Relaxed surfaces of CHBaF2 (P-1)

Miller indices refer to the conventional cell with roughly a = 4.4 Å, b = 4.4 Å, c = 26.5 Å, alpha = 88.4°, beta = 93.1°, gamma = 120.0°. A slab's termination, or an adsorbate's site, needn't be the most stable one. Unless it was free, the lattice is the bulk crystal's, which may come from another functional.

A (001) slab (6 Ba, 6 C, 12 F and 6 H atoms), relaxed in r2SCAN+rVV10 with the first 14 atoms held:
30
Lattice="4.357 0 0 -2.1786 3.7733 0 0 0 39.9119" pbc="T T F"
F 2.177 1.308 12.7
Ba -0.001 2.565 13.477
F -0.001 0.05 14.378
F -0.001 2.565 16.107
Ba -0.001 0.05 17.015
F 2.177 1.308 17.905
F -0.001 0.05 19.688
Ba 2.177 1.307 20.577
F -0.001 2.565 21.467
F 2.177 1.307 23.245
Ba -0.001 2.565 24.135
F -0.001 0.05 25.023
F -0.001 2.565 26.806
Ba -0.001 0.05 27.696
H -0.009 0.053 7.895
H 2.169 1.309 7.895
H -0.011 2.568 7.899
C -0.009 0.052 8.999
C 2.169 1.309 8.999
C -0.01 2.567 9.003
C 1.442 0.052 9.461
C -0.736 1.309 9.461
C 1.444 2.568 9.46
H 1.441 0.069 10.566
H -0.75 1.3 10.566
H 1.459 2.56 10.564
F 2.177 1.307 28.607
F -0.001 0.05 30.333
Ba 2.177 1.307 31.24
F -0.001 2.565 32.04

A (001) slab (6 Ba, 6 C, 12 F and 6 H atoms), relaxed in r2SCAN+rVV10:
30
Lattice="4.357 0 0 -2.1786 3.7733 0 0 0 40.2605" pbc="T T F"
F 1.451 2.532 7.994
Ba 1.451 0.016 8.795
F -0.727 1.274 9.7
F 1.451 0.016 11.43
Ba -0.727 1.274 12.341
F 1.451 2.532 13.25
F -0.727 1.274 14.983
Ba 1.451 2.532 15.883
F 1.451 0.016 16.661
H 0.013 0.043 18.794
H 2.179 1.274 18.794
H -0.016 2.556 18.798
C -0.001 0.034 19.899
C 2.178 1.29 19.899
C -0.002 2.548 19.903
C 1.451 0.034 20.362
C -0.727 1.29 20.362
C 1.452 2.549 20.358
H 1.45 0.05 21.467
H 3.616 1.281 21.466
H 1.467 2.541 21.463
F 2.178 1.308 23.6
Ba -0.001 2.565 24.378
F -0.001 0.05 25.278
F -0.001 2.565 27.011
Ba -0.001 0.05 27.92
F 2.178 1.308 28.831
F -0.001 0.05 30.56
Ba 2.178 1.308 31.466
F -0.001 2.565 32.267
